Relaxed crystal structures

Pt3Ge4 (R-3m), relaxed in r2SCAN:
{"group": "R-3m", "cell": {"a": 3.992, "c": 26.858}, "sites": [["Pt", "3a", 0, 0, 0], ["Pt", "6c", 0, 0, 0.101], ["Ge", "6c", 0, 0, 0.1976], ["Ge", "6c", 0, 0, 0.3805]]}
